Relaxed crystal structures

ZnHfTe (P4/nmm), relaxed in r2SCAN+rVV10:
{"group": "P4/nmm", "origin": 2, "cell": {"a": 3.819, "c": 8.703}, "sites": [["Zn", "2a", 0.75, 0.25, 0], ["Hf", "2c", 0.25, 0.25, 0.257], ["Te", "2c", 0.25, 0.25, 0.6263]]}

MoZn (Amm2), relaxed in r2SCAN+rVV10:
{"group": "Amm2", "cell": {"a": 12.932, "b": 3.167, "c": 4.35}, "sites": [["Mo", "2a", 0, 0, 0], ["Mo", "4c", 0.1709, 0, 0.4998], ["Zn", "4c", 0.3385, 0, 0.0159], ["Zn", "2b", 0.5, 0, 0.389]]}

Hf4ZnBi2 (I4/mmm), relaxed in r2SCAN+rVV10:
{"group": "I4/mmm", "cell": {"a": 3.231, "c": 32.092}, "sites": [["Zn", "2a", 0, 0, 0], ["Hf", "4e", 0, 0, 0.4459], ["Hf", "4e", 0, 0, 0.1186], ["Bi", "4e", 0, 0, 0.3082]]}

Hf4ZnPb2 (I4/mmm), relaxed in r2SCAN+rVV10:
{"group": "I4/mmm", "cell": {"a": 3.161, "c": 33.27}, "sites": [["Zn", "2a", 0, 0, 0], ["Hf", "4e", 0, 0, 0.4459], ["Hf", "4e", 0, 0, 0.117], ["Pb", "4e", 0, 0, 0.3061]]}

Nb6Hg2Zn (I4/mmm), relaxed in r2SCAN+rVV10:
{"group": "I4/mmm", "cell": {"a": 3.378, "c": 28.44}, "sites": [["Zn", "2a", 0, 0, 0], ["Nb", "4e", 0, 0, 0.4477], ["Nb", "4e", 0, 0, 0.105], ["Nb", "4e", 0, 0, 0.3443], ["Hg", "4e", 0, 0, 0.218]]}

Nb6Hg2Zn (I4/mmm), relaxed in PBEsol:
{"group": "I4/mmm", "cell": {"a": 3.358, "c": 28.352}, "sites": [["Zn", "2a", 0, 0, 0], ["Nb", "4e", 0, 0, 0.4478], ["Nb", "4e", 0, 0, 0.1046], ["Nb", "4e", 0, 0, 0.3447], ["Hg", "4e", 0, 0, 0.2178]]}

CsTi2ZnBi5 (Cmmm), relaxed in r2SCAN+rVV10:
{"group": "Cmmm", "cell": {"a": 5.708, "b": 9.862, "c": 9.719}, "sites": [["Cs", "2a", 0, 0, 0], ["Bi", "2d", 0, 0, 0.5], ["Zn", "2c", 0.5, 0, 0.5], ["Ti", "4f", 0.25, 0.25, 0.5], ["Bi", "8n", 0, 0.3303, 0.2434]]}

Hf2ZnBi2 (I4/mmm), relaxed in r2SCAN+rVV10:
{"group": "I4/mmm", "cell": {"a": 3.171, "c": 23.83}, "sites": [["Zn", "2a", 0, 0, 0], ["Hf", "4e", 0, 0, 0.4254], ["Bi", "4e", 0, 0, 0.1719]]}

CsTi2ZnSb5 (Cmmm), relaxed in r2SCAN+rVV10:
{"group": "Cmmm", "cell": {"a": 5.591, "b": 9.605, "c": 9.564}, "sites": [["Cs", "2a", 0, 0, 0], ["Sb", "2d", 0, 0, 0.5], ["Zn", "2c", 0.5, 0, 0.5], ["Ti", "4f", 0.25, 0.25, 0.5], ["Sb", "8n", 0, 0.3293, 0.2489]]}

CsHf8Zn2Bi4 (P4/mmm), relaxed in r2SCAN+rVV10:
{"group": "P4/mmm", "cell": {"a": 4.633, "c": 18.426}, "sites": [["Zn", "1a", 0, 0, 0], ["Zn", "1c", 0.5, 0.5, 0], ["Hf", "4i", 0, 0.5, 0.0921], ["Hf", "2g", 0, 0, 0.2033], ["Hf", "2h", 0.5, 0.5, 0.203], ["Bi", "4i", 0, 0.5, 0.3251], ["Cs", "1b", 0, 0, 0.5]]}

CsHf10RhZn3Bi4 (P4mm), relaxed in r2SCAN+rVV10:
{"group": "P4mm", "cell": {"a": 4.625, "c": 21.654}, "sites": [["Cs", "1a", 0, 0, -0.0003], ["Bi", "2c", 0.5, 0, 0.1487], ["Hf", "1a", 0, 0, 0.2525], ["Hf", "1b", 0.5, 0.5, 0.2529], ["Hf", "2c", 0.5, 0, 0.3471], ["Zn", "1a", 0, 0, 0.424], ["Zn", "1b", 0.5, 0.5, 0.4247], ["Hf", "2c", 0.5, 0, 0.5008], ["Zn", "1a", 0, 0, 0.5771], ["Rh", "1b", 0.5, 0.5, 0.5755], ["Hf", "2c", 0.5, 0, 0.6532], ["Hf", "1a", 0, 0, 0.7478], ["Hf", "1b", 0.5, 0.5, 0.7476], ["Bi", "2c", 0.5, 0, 0.851]]}

CsHf12RhZn3Bi4 (Amm2), relaxed in r2SCAN+rVV10:
{"group": "Amm2", "cell": {"a": 4.621, "b": 4.605, "c": 47.707}, "sites": [["Cs", "2a", 0, 0, -0.0001], ["Bi", "2b", 0.5, 0, 0.0675], ["Bi", "2a", 0, 0, 0.5675], ["Hf", "2a", 0, 0, 0.1145], ["Hf", "2b", 0.5, 0, 0.6146], ["Hf", "2b", 0.5, 0, 0.1575], ["Hf", "2a", 0, 0, 0.6575], ["Zn", "2a", 0, 0, 0.1934], ["Zn", "2b", 0.5, 0, 0.6934], ["Hf", "2b", 0.5, 0, 0.2295], ["Hf", "2a", 0, 0, 0.7297], ["Hf", "2a", 0, 0, 0.2716], ["Hf", "2b", 0.5, 0, 0.7716], ["Rh", "2b", 0.5, 0, 0.3077], ["Zn", "2a", 0, 0, 0.8071], ["Hf", "2a", 0, 0, 0.3425], ["Hf", "2b", 0.5, 0, 0.8424], ["Hf", "2b", 0.5, 0, 0.3854], ["Hf", "2a", 0, 0, 0.8855], ["Bi", "2a", 0, 0, 0.4324], ["Bi", "2b", 0.5, 0, 0.9324]]}

CsHf10RhZn3Bi4 (P4mm), relaxed in r2SCAN:
{"group": "P4mm", "cell": {"a": 4.649, "c": 21.805}, "sites": [["Cs", "1a", 0, 0, -0.0003], ["Bi", "2c", 0.5, 0, 0.1505], ["Hf", "1a", 0, 0, 0.2539], ["Hf", "1b", 0.5, 0.5, 0.2542], ["Hf", "2c", 0.5, 0, 0.3478], ["Zn", "1a", 0, 0, 0.4243], ["Zn", "1b", 0.5, 0.5, 0.4252], ["Hf", "2c", 0.5, 0, 0.5009], ["Zn", "1a", 0, 0, 0.5769], ["Rh", "1b", 0.5, 0.5, 0.5748], ["Hf", "2c", 0.5, 0, 0.6525], ["Hf", "1a", 0, 0, 0.7464], ["Hf", "1b", 0.5, 0.5, 0.7463], ["Bi", "2c", 0.5, 0, 0.8491]]}

CsHf5Nb3Zn2Bi4 (Pmm2), relaxed in r2SCAN+rVV10:
{"group": "Pmm2", "cell": {"a": 4.81, "b": 4.801, "c": 16.878}, "sites": [["Zn", "1a", 0, 0, 0.0001], ["Zn", "1d", 0.5, 0.5, 0], ["Nb", "1b", 0, 0.5, 0.0847], ["Nb", "1c", 0.5, 0, 0.0741], ["Hf", "1a", 0, 0, 0.1796], ["Hf", "1d", 0.5, 0.5, 0.1792], ["Bi", "1b", 0, 0.5, 0.3001], ["Bi", "1c", 0.5, 0, 0.3037], ["Cs", "1a", 0, 0, 0.4896], ["Bi", "1b", 0, 0.5, 0.6785], ["Bi", "1c", 0.5, 0, 0.6783], ["Hf", "1a", 0, 0, 0.8055], ["Hf", "1d", 0.5, 0.5, 0.8059], ["Hf", "1b", 0, 0.5, 0.9157], ["Nb", "1c", 0.5, 0, 0.9138]]}

CsHf10CoZn3Bi4 (P4mm), relaxed in r2SCAN:
{"group": "P4mm", "cell": {"a": 4.617, "c": 21.954}, "sites": [["Cs", "1a", 0, 0, 0.0018], ["Bi", "2c", 0.5, 0, 0.1518], ["Hf", "1a", 0, 0, 0.2552], ["Hf", "1b", 0.5, 0.5, 0.2555], ["Hf", "2c", 0.5, 0, 0.3494], ["Zn", "1a", 0, 0, 0.4275], ["Zn", "1b", 0.5, 0.5, 0.4289], ["Hf", "2c", 0.5, 0, 0.5042], ["Zn", "1a", 0, 0, 0.5778], ["Co", "1b", 0.5, 0.5, 0.575], ["Hf", "2c", 0.5, 0, 0.6529], ["Hf", "1a", 0, 0, 0.7476], ["Hf", "1b", 0.5, 0.5, 0.7475], ["Bi", "2c", 0.5, 0, 0.8517]]}

Hf8PdZn2Tl2 (I4/mmm), relaxed in r2SCAN:
{"group": "I4/mmm", "cell": {"a": 3.217, "c": 52.457}, "sites": [["Pd", "2a", 0, 0, 0], ["Hf", "4e", 0, 0, 0.4661], ["Hf", "4e", 0, 0, 0.0731], ["Zn", "4e", 0, 0, 0.3933], ["Hf", "4e", 0, 0, 0.1405], ["Hf", "4e", 0, 0, 0.3205], ["Tl", "4e", 0, 0, 0.2253]]}

Hf4ZnPb2 (Cmmm), relaxed in r2SCAN+rVV10:
{"group": "Cmmm", "cell": {"a": 3.25, "b": 30.498, "c": 3.236}, "sites": [["Hf", "4i", 0, 0.1233, 0], ["Hf", "4j", 0, 0.4433, 0.5], ["Zn", "2a", 0, 0, 0], ["Pb", "4j", 0, 0.3002, 0.5]]}

Hf10PdZn3Pb2 (Amm2), relaxed in r2SCAN+rVV10:
{"group": "Amm2", "cell": {"a": 3.24, "b": 3.225, "c": 63.792}, "sites": [["Pb", "2a", 0, 0, 0.0241], ["Hf", "2b", 0.5, 0, 0.561], ["Hf", "2a", 0, 0, 0.0929], ["Zn", "2b", 0.5, 0, 0.6202], ["Hf", "2a", 0, 0, 0.1476], ["Hf", "2b", 0.5, 0, 0.6796], ["Zn", "2a", 0, 0, 0.2071], ["Hf", "2b", 0.5, 0, 0.7345], ["Hf", "2a", 0, 0, 0.2662], ["Pd", "2b", 0.5, 0, 0.7935], ["Hf", "2a", 0, 0, 0.3208], ["Hf", "2b", 0.5, 0, 0.8525], ["Zn", "2a", 0, 0, 0.3797], ["Hf", "2b", 0.5, 0, 0.907], ["Hf", "2a", 0, 0, 0.4389], ["Pb", "2b", 0.5, 0, 0.9759]]}

Hf12PdZn4Bi2 (Cmmm), relaxed in r2SCAN+rVV10:
{"group": "Cmmm", "cell": {"a": 3.225, "b": 76.874, "c": 3.228}, "sites": [["Pd", "2a", 0, 0, 0], ["Hf", "4j", 0, 0.4772, 0.5], ["Hf", "4i", 0, 0.0491, 0], ["Zn", "4j", 0, 0.4281, 0.5], ["Hf", "4i", 0, 0.0948, 0], ["Hf", "4j", 0, 0.3786, 0.5], ["Zn", "4i", 0, 0.1442, 0], ["Hf", "4j", 0, 0.3331, 0.5], ["Hf", "4i", 0, 0.1938, 0], ["Bi", "4j", 0, 0.2757, 0.5]]}

Hf9PdZn3Pb (Cmcm), relaxed in r2SCAN:
{"group": "Cmcm", "cell": {"a": 3.232, "b": 109.336, "c": 3.238}, "sites": [["Pb", "4c", 0, 0.0148, 0.25], ["Hf", "4c", 0, 0.4632, 0.25], ["Hf", "4c", 0, 0.0554, 0.25], ["Zn", "4c", 0, 0.4285, 0.25], ["Hf", "4c", 0, 0.0876, 0.25], ["Hf", "4c", 0, 0.3936, 0.25], ["Zn", "4c", 0, 0.1226, 0.25], ["Hf", "4c", 0, 0.3612, 0.25], ["Hf", "4c", 0, 0.1574, 0.25], ["Pd", "4c", 0, 0.3265, 0.25], ["Hf", "4c", 0, 0.1896, 0.25], ["Hf", "4c", 0, 0.2917, 0.25], ["Zn", "4c", 0, 0.2244, 0.25], ["Hf", "4c", 0, 0.2594, 0.25]]}

Hf9PdZn3Pb (Amm2), relaxed in r2SCAN+rVV10:
{"group": "Amm2", "cell": {"a": 3.229, "b": 3.221, "c": 108.437}, "sites": [["Pb", "2a", 0, 0, 0.0142], ["Hf", "2b", 0.5, 0, 0.536], ["Hf", "2a", 0, 0, 0.0548], ["Zn", "2b", 0.5, 0, 0.5709], ["Hf", "2a", 0, 0, 0.087], ["Hf", "2b", 0.5, 0, 0.606], ["Zn", "2a", 0, 0, 0.1222], ["Hf", "2b", 0.5, 0, 0.6383], ["Hf", "2a", 0, 0, 0.1571], ["Pd", "2b", 0.5, 0, 0.6732], ["Hf", "2a", 0, 0, 0.1894], ["Hf", "2b", 0.5, 0, 0.7081], ["Zn", "2a", 0, 0, 0.2242], ["Hf", "2b", 0.5, 0, 0.7405], ["Hf", "2a", 0, 0, 0.2593], ["Zn", "2b", 0.5, 0, 0.7756], ["Hf", "2a", 0, 0, 0.2918], ["Hf", "2b", 0.5, 0, 0.8107], ["Zn", "2a", 0, 0, 0.327], ["Hf", "2b", 0.5, 0, 0.8431], ["Hf", "2a", 0, 0, 0.3618], ["Pd", "2b", 0.5, 0, 0.878], ["Hf", "2a", 0, 0, 0.3941], ["Hf", "2b", 0.5, 0, 0.9128], ["Zn", "2a", 0, 0, 0.4289], ["Hf", "2b", 0.5, 0, 0.945], ["Hf", "2a", 0, 0, 0.4638], ["Pb", "2b", 0.5, 0, 0.9856]]}

Hf9PdZn3Pb (P4mm), relaxed in r2SCAN+rVV10:
{"group": "P4mm", "cell": {"a": 3.214, "c": 26.847}, "sites": [["Pb", "1a", 0, 0, 0], ["Hf", "1b", 0.5, 0.5, 0.0882], ["Hf", "1a", 0, 0, 0.1647], ["Pd", "1b", 0.5, 0.5, 0.2286], ["Hf", "1a", 0, 0, 0.2951], ["Hf", "1b", 0.5, 0.5, 0.3706], ["Zn", "1a", 0, 0, 0.4358], ["Hf", "1b", 0.5, 0.5, 0.4992], ["Zn", "1a", 0, 0, 0.5626], ["Hf", "1b", 0.5, 0.5, 0.6285], ["Hf", "1a", 0, 0, 0.7047], ["Zn", "1b", 0.5, 0.5, 0.77], ["Hf", "1a", 0, 0, 0.835], ["Hf", "1b", 0.5, 0.5, 0.9118]]}

Hf9PdZn3Pb (P63/mmc), relaxed in r2SCAN+rVV10:
{"group": "P6_3/mmc", "cell": {"a": 8.88, "c": 8.327}, "sites": [["Hf", "12k", 0.1985, 0.397, 0.057], ["Hf", "6h", 0.5425, 0.085, 0.25], ["Zn", "6h", 0.8736, 0.7472, 0.25], ["Pb", "2a", 0, 0, 0], ["Pd", "2c", "1/3", "2/3", 0.25]]}
